Relaxed structures from a DFT study of the reaction N-H* + AlMe3 → N-AlMe2* + CH4 (first ligand exchange) on β-Si3N4(0001) with 6.0 NH2 and 6.0 NH per nm²

They can include metastable forms and reference structures, such as a clean host or a free molecule. Learned potentials proposed many of the starting structures, and made any amorphous part.

A slab (AlC3H54N69Si45), relaxed in r2SCAN+rVV10 with the first 60 atoms held:
172
Lattice="13.1581 0 0 -6.5791 11.3953 0 0 0 25" pbc="T T F"
H 10.907 0.976 6
H 6.859 1.361 6
H 1.971 1.461 6
H 4.328 4.775 6
H 0.28 5.159 6
H 8.55 5.26 6
H -2.251 8.573 6
H 6.859 8.958 6
H 1.971 9.058 6
H 4.546 1.866 6.36
H -0.657 2.727 6.36
H 9.269 3.005 6.359
H -2.033 5.664 6.36
H 5.922 6.525 6.36
H 2.689 6.803 6.359
H 4.546 9.463 6.36
H -0.657 10.323 6.36
H -3.89 10.602 6.359
N 8.772 0 7.197
Si 10.487 0.212 7.197
Si 7.731 1.379 7.197
Si 1.52 2.207 7.197
N -0.203 2.392 7.197
N 4.609 2.426 7.197
N 8.752 2.779 7.197
N 2.193 3.798 7.197
Si 3.908 4.011 7.197
Si 1.152 5.177 7.197
Si 8.099 6.006 7.197
N -1.97 6.225 7.197
N 6.376 6.191 7.197
N 2.173 6.577 7.197
N -4.386 7.597 7.197
Si -2.672 7.809 7.197
Si 7.731 8.975 7.197
Si 1.52 9.804 7.197
N -0.203 9.989 7.197
N 4.609 10.023 7.197
N -4.406 10.375 7.197
N 4.386 0 8.649
N 10.985 1.02 8.649
N 1.97 1.372 8.649
N 6.783 1.406 8.649
Si 5.059 1.591 8.649
Si -1.152 2.42 8.649
Si 9.251 3.586 8.649
N -2.193 3.799 8.649
N 4.406 4.818 8.649
N 0.203 5.205 8.649
N 8.549 5.171 8.649
Si -1.52 5.389 8.649
Si 5.427 6.218 8.649
Si 2.672 7.384 8.649
N 4.386 7.597 8.649
N -2.173 8.617 8.649
N 1.97 8.969 8.649
N 6.782 9.003 8.649
Si 5.059 9.188 8.649
Si -1.152 10.017 8.649
Si -3.908 11.183 8.649
N 8.77 0 10.124
Si 10.49 0.206 10.101
Si 7.738 1.392 10.103
Si 1.506 2.208 10.102
N -0.218 2.392 10.093
N 4.619 2.41 10.097
N 8.759 2.794 10.095
N 2.193 3.798 10.127
Si 3.914 3.996 10.101
Si 1.158 5.187 10.101
Si 8.088 6.006 10.102
N -1.961 6.213 10.094
N 6.362 6.189 10.094
N 2.18 6.59 10.092
N -4.385 7.597 10.127
Si -2.664 7.798 10.102
Si 7.74 8.985 10.103
Si 1.506 9.807 10.095
N -0.219 9.985 10.099
N 4.611 10.01 10.1
N -4.398 10.389 10.096
N 10.974 1.018 11.549
Si 2.673 7.396 11.547
N 1.959 1.379 11.554
N 6.8 1.416 11.559
Si 5.082 1.587 11.562
Si -1.164 2.412 11.554
Si 9.246 3.603 11.559
N -2.193 3.803 11.65
N 4.409 4.799 11.554
N 0.215 5.223 11.554
N 8.53 5.176 11.556
Si -1.505 5.39 11.557
Si 5.417 6.199 11.552
N 4.389 7.591 11.646
N -2.171 8.599 11.557
N 1.964 8.976 11.55
N 6.797 9.004 11.559
Si 5.077 9.18 11.553
Si -1.161 9.999 11.564
Si -3.908 11.201 11.556
N -2.187 11.393 11.658
N -0.15 2.424 12.929
N 4.58 2.458 12.944
N 8.747 2.736 12.944
N 6.422 6.208 12.935
N -2.014 6.258 12.938
N 2.185 6.517 12.937
N 4.578 10.063 12.929
N -4.413 10.332 12.939
Si 10.493 0.242 13.026
Si 7.724 1.371 13.029
Si 1.544 2.21 13.02
Si 3.903 4.022 13.022
Si 1.141 5.155 13.018
Si 8.117 6.001 13.023
Si -2.687 7.826 13.023
Si 7.733 8.962 13.017
Si 1.543 9.841 12.99
N -0.149 9.997 12.953
N 8.787 0.01 13.165
N 2.197 3.801 13.174
N 8.764 7.592 13.173
H 4.178 1.827 13.637
H 9.496 2.701 13.634
H -0.492 3.094 13.618
H -2.409 5.624 13.631
H 2.969 6.408 13.584
H -3.653 10.278 13.619
H -0.493 10.668 13.641
H 6.022 6.798 13.657
H 4.89 9.61 13.78
H 1.703 7.939 14.233
N 10.946 1.124 14.423
N 6.742 1.262 14.437
N 2.113 1.393 14.427
N 4.326 4.938 14.424
N 0.145 5.091 14.424
N 8.673 5.185 14.434
N -2.282 8.744 14.417
H 3.022 8.828 14.404
N 2.002 8.904 14.433
H 11.915 1.374 14.541
N 6.756 8.971 14.464
H 1.836 0.437 14.585
H 6.081 1.995 14.64
H 8.369 4.24 14.609
H 5.303 5.075 14.635
H -0.509 5.846 14.574
H -1.32 8.957 14.624
H 6.519 9.885 14.832
H 7.153 8.422 15.215
H 10.522 0.824 15.291
H 7.202 0.923 15.27
H 2.098 1.934 15.28
H 3.795 4.736 15.259
H 0.641 4.87 15.277
H 8.712 5.732 15.282
H -2.78 8.508 15.263
H -0.654 10.313 16.283
Al 1.732 9.154 16.425
H 3.965 10.525 16.54
H 9.164 0.238 16.643
H 1.763 6.555 16.593
H 3.413 7.169 16.621
H -0.805 8.629 16.795
C -0.167 9.517 16.856
C 2.947 10.64 16.933
C 2.395 7.364 16.982
H -0.201 9.838 17.905
H 3.05 10.669 18.024
H 2.422 7.239 18.07

A slab (AlC3H54N69Si45), relaxed in r2SCAN+rVV10 with the first 60 atoms held:
172
Lattice="13.1581 0 0 -6.5791 11.3953 0 0 0 25" pbc="T T F"
H 10.907 0.976 6
H 6.859 1.361 6
H 1.971 1.461 6
H 4.328 4.775 6
H 0.28 5.159 6
H 8.55 5.26 6
H -2.251 8.573 6
H 6.859 8.958 6
H 1.971 9.058 6
H 4.546 1.866 6.36
H -0.657 2.727 6.36
H 9.269 3.005 6.359
H -2.033 5.664 6.36
H 5.922 6.525 6.36
H 2.689 6.803 6.359
H 4.546 9.463 6.36
H -0.657 10.323 6.36
H -3.89 10.602 6.359
N 8.772 0 7.197
Si 10.487 0.212 7.197
Si 7.731 1.379 7.197
Si 1.52 2.207 7.197
N -0.203 2.392 7.197
N 4.609 2.426 7.197
N 8.752 2.779 7.197
N 2.193 3.798 7.197
Si 3.908 4.011 7.197
Si 1.152 5.177 7.197
Si 8.099 6.006 7.197
N -1.97 6.225 7.197
N 6.376 6.191 7.197
N 2.173 6.577 7.197
N -4.386 7.597 7.197
Si -2.672 7.809 7.197
Si 7.731 8.975 7.197
Si 1.52 9.804 7.197
N -0.203 9.989 7.197
N 4.609 10.023 7.197
N -4.406 10.375 7.197
N 4.386 0 8.649
N 10.985 1.02 8.649
N 1.97 1.372 8.649
N 6.783 1.406 8.649
Si 5.059 1.591 8.649
Si -1.152 2.42 8.649
Si 9.251 3.586 8.649
N -2.193 3.799 8.649
N 4.406 4.818 8.649
N 0.203 5.205 8.649
N 8.549 5.171 8.649
Si -1.52 5.389 8.649
Si 5.427 6.218 8.649
Si 2.672 7.384 8.649
N 4.386 7.597 8.649
N -2.173 8.617 8.649
N 1.97 8.969 8.649
N 6.782 9.003 8.649
Si 5.059 9.188 8.649
Si -1.152 10.017 8.649
Si -3.908 11.183 8.649
Si 10.492 0.2 10.095
Si 7.736 1.385 10.102
Si 1.509 2.208 10.1
N -0.217 2.391 10.091
N 4.619 2.413 10.095
N 8.762 2.789 10.102
N 2.194 3.799 10.127
Si 3.915 3.999 10.103
Si 1.162 5.19 10.1
Si 8.085 6.009 10.103
N -1.964 6.212 10.094
N 6.36 6.192 10.096
N 2.182 6.592 10.095
N -4.388 7.598 10.128
Si -2.667 7.799 10.101
Si 7.737 8.988 10.104
Si 1.504 9.804 10.101
N -0.219 9.987 10.094
N 4.621 10.012 10.1
N -4.399 10.388 10.093
N 2.195 11.394 10.126
N 10.984 1.01 11.55
Si -1.16 2.416 11.547
N 1.954 1.373 11.551
N 6.793 1.396 11.551
Si 5.076 1.584 11.556
Si 9.244 3.607 11.557
N 4.41 4.805 11.555
N 0.217 5.215 11.552
N 8.539 5.185 11.562
Si -1.501 5.389 11.553
Si 5.412 6.21 11.557
Si 2.665 7.405 11.558
N -2.169 8.598 11.555
N 1.953 8.978 11.554
N 6.796 9.018 11.562
Si 5.079 9.189 11.565
Si -1.164 10.004 11.556
Si -3.911 11.196 11.554
N -2.194 11.394 11.647
N -2.193 3.802 11.652
N 4.386 7.604 11.656
N -0.147 2.436 12.93
N 4.569 2.457 12.935
N 8.722 2.732 12.933
N 6.417 6.212 12.94
N -2.011 6.256 12.936
N 2.167 6.527 12.935
N -0.163 10.005 12.937
N -4.404 10.319 12.935
Si 10.446 0.214 12.989
Si 7.704 1.362 13.028
Si 1.554 2.208 13.015
Si 3.901 4.029 13.022
Si 1.148 5.162 13.016
Si 8.108 6.017 13.023
Si -2.678 7.829 13.023
Si 7.724 8.96 13.029
Si 1.529 9.796 13.026
N 4.575 10.064 12.958
N 8.76 0.002 13.17
N 2.196 3.8 13.171
N -4.38 7.597 13.179
H 4.157 1.828 13.626
H -0.444 3.165 13.582
H -2.351 5.615 13.647
H 2.914 6.496 13.628
H 6.075 6.884 13.628
H 4.145 9.427 13.631
H -3.652 10.287 13.623
H -0.51 10.664 13.632
H 9.009 3.185 13.792
H 12.034 1.272 14.225
H 10.639 2.043 14.33
N 11.037 1.105 14.412
N 6.724 1.288 14.436
N 2.111 1.371 14.414
N 4.323 4.93 14.431
N 0.143 5.074 14.421
N -2.243 8.72 14.432
N 6.731 8.876 14.436
N 2.104 8.977 14.414
H 1.798 0.417 14.523
N 8.612 5.18 14.463
H 6.039 2.008 14.604
H 5.294 5.153 14.589
H -0.478 5.849 14.604
H 1.807 8.033 14.601
H -1.268 8.919 14.601
H 6.065 9.613 14.612
H 8.005 4.46 14.833
H 8.871 5.796 15.221
H 7.193 0.998 15.282
H 1.974 1.877 15.279
H 3.868 4.631 15.281
H 0.622 4.788 15.264
H -2.727 8.468 15.282
H 7.206 8.606 15.285
H 2.246 9.514 15.256
H 8.619 2.252 16.312
H 4.171 9.653 16.329
Al 10.888 0.899 16.425
H -0.089 2.311 16.489
H 9.992 3.332 16.504
H 0.324 0.605 16.675
C 9.59 2.358 16.811
C -0.412 1.368 16.951
H 2.689 10.316 17.032
C 3.774 10.46 16.955
H 9.375 2.442 17.882
H -0.323 1.508 18.033
H 4.164 10.274 17.963

A slab (AlC3H54N69Si45), relaxed in r2SCAN+rVV10 with the first 60 atoms held:
172
Lattice="13.1581 0 0 -6.5791 11.3953 0 0 0 25" pbc="T T F"
H 10.907 0.976 6
H 6.859 1.361 6
H 1.971 1.461 6
H 4.328 4.775 6
H 0.28 5.159 6
H 8.55 5.26 6
H -2.251 8.573 6
H 6.859 8.958 6
H 1.971 9.058 6
H 4.546 1.866 6.36
H -0.657 2.727 6.36
H 9.268 3.005 6.359
H -2.033 5.664 6.36
H 5.922 6.525 6.36
H 2.69 6.803 6.359
H 4.546 9.463 6.36
H -0.657 10.323 6.36
H -3.89 10.602 6.359
N 8.772 0 7.197
Si 10.487 0.212 7.197
Si 7.731 1.378 7.197
Si 1.52 2.207 7.197
N -0.203 2.392 7.197
N 4.609 2.426 7.197
N 8.752 2.779 7.197
N 2.193 3.798 7.197
Si 3.908 4.011 7.197
Si 1.152 5.177 7.197
Si 8.099 6.006 7.197
N -1.97 6.225 7.197
N 6.376 6.19 7.197
N 2.173 6.577 7.197
N -4.386 7.597 7.197
Si -2.672 7.809 7.197
Si 7.731 8.975 7.197
Si 1.52 9.804 7.197
N -0.203 9.989 7.197
N 4.609 10.023 7.197
N -4.406 10.375 7.197
N 4.386 0 8.649
N 10.985 1.02 8.649
N 1.97 1.372 8.649
N 6.782 1.406 8.649
Si 5.059 1.591 8.649
Si -1.152 2.42 8.649
Si 9.251 3.586 8.649
N -2.193 3.798 8.649
N 4.406 4.818 8.649
N 0.203 5.205 8.649
N 8.549 5.171 8.649
Si -1.52 5.39 8.649
Si 5.427 6.218 8.649
Si 2.672 7.384 8.649
N 4.386 7.597 8.649
N -2.173 8.617 8.649
N 1.97 8.969 8.649
N 6.782 9.003 8.649
Si 5.059 9.188 8.649
Si -1.152 10.017 8.649
Si -3.908 11.183 8.649
N 8.773 0.002 10.125
Si 10.495 0.199 10.104
Si 7.739 1.389 10.096
Si 1.503 2.209 10.102
N -0.222 2.391 10.098
N 4.617 2.414 10.093
N 8.756 2.794 10.099
N 2.193 3.799 10.128
Si 3.913 4.001 10.101
Si 1.159 5.188 10.102
Si 8.085 6.005 10.102
N -1.962 6.211 10.096
N 6.361 6.189 10.094
N 2.181 6.589 10.093
N 8.771 7.596 10.127
Si -2.668 7.797 10.103
Si 7.737 8.985 10.102
Si 1.512 9.804 10.102
N -0.216 9.994 10.1
N 4.619 10.01 10.096
N -4.4 10.388 10.094
Si 5.069 1.584 11.548
N 1.972 8.979 11.549
N 4.379 0 11.646
N 10.985 0.999 11.56
N 1.952 1.38 11.554
N 6.792 1.409 11.551
Si -1.167 2.403 11.562
Si 9.24 3.603 11.564
N 4.415 4.799 11.554
N 0.214 5.211 11.554
N 8.533 5.178 11.557
Si -1.504 5.38 11.556
Si 5.419 6.205 11.557
Si 2.671 7.399 11.554
N 4.39 7.594 11.649
N -2.18 8.604 11.559
N 6.796 9.017 11.556
Si 5.076 9.183 11.559
Si -1.168 10.006 11.554
Si -3.919 11.201 11.552
N 10.96 3.794 11.658
N -0.161 2.403 12.944
N 4.553 2.447 12.938
N 6.426 6.212 12.938
N -2.004 6.253 12.939
N 2.174 6.515 12.929
N -0.153 9.998 12.929
N 4.574 10.048 12.943
N -4.414 10.327 12.935
Si 10.484 0.221 13.03
Si 7.751 1.341 12.99
Si 1.532 2.206 13.022
N 8.732 2.728 12.953
Si 3.894 4.032 13.018
Si 1.142 5.155 13.02
Si 8.12 6.011 13.024
Si -2.685 7.814 13.017
Si 7.717 8.962 13.023
Si 1.541 9.784 13.027
N 2.193 3.793 13.174
N -4.387 7.606 13.173
N 2.194 11.378 13.166
H 4.068 1.822 13.587
H 9.484 2.693 13.643
H -0.507 3.066 13.637
H -2.431 5.621 13.619
H 2.926 6.475 13.617
H 6.075 6.872 13.63
H 4.172 9.417 13.635
H -3.702 10.376 13.657
H -0.701 9.961 13.781
H 6.032 2.16 14.242
H 6.137 0.574 14.418
N 10.883 1.125 14.437
N 2.114 1.381 14.424
N 6.715 1.417 14.438
N 4.335 4.928 14.424
N 0.15 5.071 14.427
N 8.711 5.203 14.419
N 2.077 8.95 14.424
N 6.733 8.889 14.435
H 1.811 7.983 14.537
N -2.189 8.657 14.464
H 1.742 0.466 14.632
H 11.849 1.333 14.637
H 8.415 4.263 14.63
H 5.315 5.12 14.573
H -0.541 5.789 14.582
H 6.068 9.626 14.61
H -1.277 8.408 14.828
H -2.86 8.581 15.217
H 10.361 0.899 15.272
H 2.191 1.942 15.261
H 3.899 4.606 15.277
H 0.627 4.819 15.281
H 8.761 5.754 15.263
H 7.188 8.582 15.282
H 2.023 9.464 15.293
H 9.326 2.973 16.218
Al 7.099 1.532 16.425
H 0.532 10.303 16.545
H 4.525 1.167 16.647
H 4.889 2.89 16.629
H 2.194 10.915 16.644
C 8.421 2.95 16.835
H 7.995 3.959 16.83
C 1.155 11.117 16.935
C 5.238 1.921 17.007
H 8.764 2.776 17.862
H 1.129 11.018 18.026
H 5.129 1.956 18.096

A slab (AlC2H50N69Si45), relaxed in r2SCAN+rVV10 with the first 60 atoms held:
167
Lattice="13.1581 0 0 -6.5791 11.3953 0 0 0 25" pbc="T T F"
H 10.907 0.976 6
H 6.859 1.361 6
H 1.971 1.461 6
H 4.328 4.775 6
H 0.28 5.159 6
H 8.55 5.26 6
H -2.251 8.573 6
H 6.859 8.958 6
H 1.971 9.058 6
H 4.546 1.866 6.36
H -0.657 2.727 6.36
H 9.269 3.005 6.359
H -2.033 5.664 6.36
H 5.922 6.525 6.36
H 2.689 6.803 6.359
H 4.546 9.463 6.36
H -0.657 10.323 6.36
H -3.89 10.602 6.359
N 8.772 0 7.197
Si 10.487 0.212 7.197
Si 7.731 1.379 7.197
Si 1.52 2.207 7.197
N -0.203 2.392 7.197
N 4.609 2.426 7.197
N 8.752 2.779 7.197
N 2.193 3.798 7.197
Si 3.908 4.011 7.197
Si 1.152 5.177 7.197
Si 8.099 6.006 7.197
N -1.97 6.225 7.197
N 6.376 6.191 7.197
N 2.173 6.577 7.197
N -4.386 7.597 7.197
Si -2.672 7.809 7.197
Si 7.731 8.975 7.197
Si 1.52 9.804 7.197
N -0.203 9.989 7.197
N 4.609 10.023 7.197
N -4.406 10.375 7.197
N 4.386 0 8.649
N 10.985 1.02 8.649
N 1.97 1.372 8.649
N 6.783 1.406 8.649
Si 5.059 1.591 8.649
Si -1.152 2.42 8.649
Si 9.251 3.586 8.649
N -2.193 3.799 8.649
N 4.406 4.818 8.649
N 0.203 5.205 8.649
N 8.549 5.171 8.649
Si -1.52 5.389 8.649
Si 5.427 6.218 8.649
Si 2.672 7.384 8.649
N 4.386 7.597 8.649
N -2.173 8.617 8.649
N 1.97 8.969 8.649
N 6.782 9.003 8.649
Si 5.059 9.188 8.649
Si -1.152 10.017 8.649
Si -3.908 11.183 8.649
Si 10.491 0.192 10.094
Si 7.738 1.382 10.093
Si 1.506 2.206 10.111
N -0.22 2.397 10.084
N 4.616 2.411 10.098
N 8.742 2.796 10.096
N 2.194 3.797 10.132
Si 3.914 4 10.103
Si 1.159 5.187 10.101
Si 8.086 6.009 10.103
N -1.963 6.216 10.094
N 6.362 6.189 10.095
N 2.187 6.581 10.087
N -4.38 7.599 10.137
Si -2.659 7.805 10.105
Si 7.742 8.988 10.103
Si 1.503 9.802 10.095
N -0.221 9.994 10.106
N 4.627 10.009 10.095
N -4.396 10.393 10.103
N 2.192 11.392 10.116
N 10.978 1.007 11.537
N 6.791 1.393 11.547
Si -1.199 2.422 11.517
Si -1.509 5.379 11.549
Si 2.675 7.395 11.544
N 1.975 8.968 11.526
N 1.941 1.384 11.582
Si 5.073 1.579 11.553
Si 9.215 3.599 11.564
N 10.93 3.806 11.63
N 4.421 4.793 11.56
N 0.208 5.216 11.55
N 8.52 5.181 11.567
Si 5.422 6.203 11.56
N 4.394 7.592 11.647
N -2.159 8.609 11.566
N 6.809 9.007 11.561
Si 5.086 9.18 11.557
Si -1.121 10.01 11.609
Si -3.912 11.208 11.565
N -2.191 11.392 11.667
N -0.212 2.458 12.88
N 4.585 2.453 12.947
N -2.013 6.24 12.941
N 6.428 6.229 12.946
N 2.177 6.502 12.914
N 4.607 10.051 12.941
N -4.413 10.331 12.948
Si 10.505 0.219 13.005
Si 7.739 1.298 12.985
Si 1.456 2.231 13.039
N 8.717 2.708 12.951
Si 3.891 4.021 13.02
Si 1.14 5.15 13.015
Si 8.12 6.019 13.03
Si -2.667 7.813 13.001
Si 7.724 8.966 13.033
Si 1.54 9.778 12.996
N -0.146 10.009 13.002
N 2.226 11.365 13.146
N 2.192 3.787 13.172
N -4.367 7.613 13.208
H 9.494 2.645 13.612
H -0.58 3.058 13.612
H -2.458 5.608 13.607
H 2.929 6.463 13.6
H 6.075 6.9 13.628
H 4.121 9.426 13.591
H 4.237 1.815 13.654
H -3.791 10.477 13.735
N 2.244 8.932 14.333
N 6.749 1.146 14.443
N 10.918 1.133 14.416
N 4.326 4.92 14.427
N 0.16 5.068 14.426
N 8.696 5.181 14.428
N 6.739 8.891 14.444
H 6.069 1.893 14.541
H 8.394 4.224 14.549
H 1.925 7.984 14.473
N -2.014 8.593 14.476
H 11.895 1.336 14.58
N 1.592 1.518 14.587
H 5.302 5.128 14.581
H -0.56 5.746 14.609
H 6.029 9.597 14.573
H 1.364 0.543 14.707
H 3.537 0.523 14.694
Al -0.842 10.475 14.694
H -1.219 8.027 14.768
H 2.309 1.794 15.234
H -2.691 8.537 15.231
H 2.173 9.444 15.2
H 10.483 0.784 15.261
H 7.352 1.162 15.261
H 0.581 4.693 15.262
H 3.856 4.654 15.28
H 8.636 5.702 15.291
H 7.207 8.652 15.305
C 4.177 0.039 15.421
H -3.061 10.787 16.015
H 4.527 0.824 16.103
C 0.135 9.892 16.343
H 0.419 8.836 16.395
H 1.043 10.461 16.581
H -0.544 10.069 17.187

A slab (AlC2H50N69Si45), relaxed in r2SCAN+rVV10 with the first 60 atoms held:
167
Lattice="13.1581 0 0 -6.5791 11.3953 0 0 0 25" pbc="T T F"
H 10.907 0.976 6
H 6.859 1.361 6
H 1.971 1.461 6
H 4.328 4.775 6
H 0.28 5.159 6
H 8.55 5.26 6
H -2.251 8.573 6
H 6.859 8.958 6
H 1.971 9.058 6
H 4.546 1.866 6.36
H -0.657 2.727 6.36
H 9.269 3.005 6.359
H -2.033 5.664 6.36
H 5.922 6.525 6.36
H 2.689 6.803 6.359
H 4.546 9.463 6.36
H -0.657 10.323 6.36
H -3.89 10.602 6.359
N 8.772 0 7.197
Si 10.487 0.212 7.197
Si 7.731 1.379 7.197
Si 1.52 2.207 7.197
N -0.203 2.392 7.197
N 4.609 2.426 7.197
N 8.752 2.779 7.197
N 2.193 3.798 7.197
Si 3.908 4.011 7.197
Si 1.152 5.177 7.197
Si 8.099 6.006 7.197
N -1.97 6.225 7.197
N 6.376 6.191 7.197
N 2.173 6.577 7.197
N -4.386 7.597 7.197
Si -2.672 7.809 7.197
Si 7.731 8.975 7.197
Si 1.52 9.804 7.197
N -0.203 9.989 7.197
N 4.609 10.023 7.197
N -4.406 10.375 7.197
N 4.386 0 8.649
N 10.985 1.02 8.649
N 1.97 1.372 8.649
N 6.783 1.406 8.649
Si 5.059 1.591 8.649
Si -1.152 2.42 8.649
Si 9.251 3.586 8.649
N -2.193 3.799 8.649
N 4.406 4.818 8.649
N 0.203 5.205 8.649
N 8.549 5.171 8.649
Si -1.52 5.389 8.649
Si 5.427 6.218 8.649
Si 2.672 7.384 8.649
N 4.386 7.597 8.649
N -2.173 8.617 8.649
N 1.97 8.969 8.649
N 6.782 9.003 8.649
Si 5.059 9.188 8.649
Si -1.152 10.017 8.649
Si -3.908 11.183 8.649
Si 10.491 0.193 10.096
Si 7.738 1.383 10.093
Si 1.505 2.208 10.105
N -0.221 2.398 10.087
N 4.615 2.411 10.096
N 8.745 2.796 10.098
N 2.195 3.798 10.13
Si 3.915 4 10.103
Si 1.159 5.187 10.1
Si 8.088 6.007 10.104
N -1.962 6.215 10.096
N 6.363 6.189 10.095
N 2.187 6.581 10.087
N -4.378 7.597 10.139
Si -2.657 7.805 10.108
Si 7.742 8.985 10.102
Si 1.502 9.802 10.095
N -0.221 9.996 10.106
N 4.627 10.009 10.095
N -4.396 10.389 10.097
N 2.192 11.392 10.12
N 10.977 1.007 11.541
N 6.788 1.399 11.545
Si 5.07 1.577 11.548
Si -1.193 2.419 11.527
Si 2.674 7.395 11.544
N 1.965 8.966 11.528
N 1.944 1.382 11.566
Si 9.218 3.597 11.568
N 10.934 3.804 11.642
N 4.43 4.785 11.563
N 0.209 5.211 11.55
N 8.523 5.18 11.569
Si -1.509 5.38 11.554
Si 5.424 6.203 11.562
N 4.394 7.591 11.646
N -2.154 8.608 11.568
N 6.809 9.007 11.561
Si 5.087 9.179 11.557
Si -1.121 10.011 11.61
Si -3.912 11.207 11.554
N -2.192 11.391 11.662
N -0.201 2.442 12.892
N -2.005 6.247 12.948
N 6.432 6.233 12.946
N 2.183 6.492 12.909
N 4.602 10.049 12.94
N -4.402 10.324 12.933
Si 10.501 0.217 13.008
Si 7.735 1.295 12.982
Si 1.473 2.221 13.027
N 4.566 2.433 12.951
N 8.714 2.704 12.955
Si 3.892 4.014 13.02
Si 1.143 5.143 13.013
Si 8.125 6.02 13.032
Si -2.661 7.82 13.01
Si 7.729 8.965 13.03
Si 1.531 9.776 13.001
N -0.154 10.03 13.009
N 2.195 3.782 13.165
N -4.362 7.613 13.21
N 2.22 11.364 13.155
H 4.152 1.781 13.612
H 9.492 2.637 13.615
H -0.56 3.057 13.617
H -2.446 5.615 13.617
H 2.939 6.448 13.592
H 6.081 6.905 13.627
H 4.11 9.42 13.584
H -3.761 10.473 13.704
N 2.253 8.91 14.312
N 10.911 1.131 14.42
N 6.708 1.162 14.427
N 4.333 4.912 14.425
N 0.164 5.061 14.425
N 8.699 5.181 14.429
H 1.94 7.959 14.437
N 6.744 8.899 14.441
N 1.676 1.467 14.54
H 6.021 1.912 14.46
N -2.025 8.626 14.48
H 1.402 0.5 14.629
H 11.888 1.335 14.582
H 8.398 4.225 14.552
H 5.307 5.13 14.571
H -0.541 5.753 14.612
H 6.029 9.602 14.561
Al -0.84 10.57 14.695
H -1.206 8.098 14.775
H 2.446 1.672 15.151
H -2.698 8.555 15.238
H 2.202 9.403 15.19
H 10.476 0.783 15.264
H 7.288 1.229 15.259
H 3.872 4.64 15.282
H 0.598 4.699 15.261
H 8.645 5.702 15.292
H 7.212 8.674 15.306
H -3.44 11.098 15.386
C -2.419 11.377 15.634
H 4.184 1.072 15.748
C 0.256 10.008 16.29
H 0.475 8.938 16.375
H 1.222 10.521 16.388
H -2.264 10.988 16.647
H -0.296 10.275 17.199
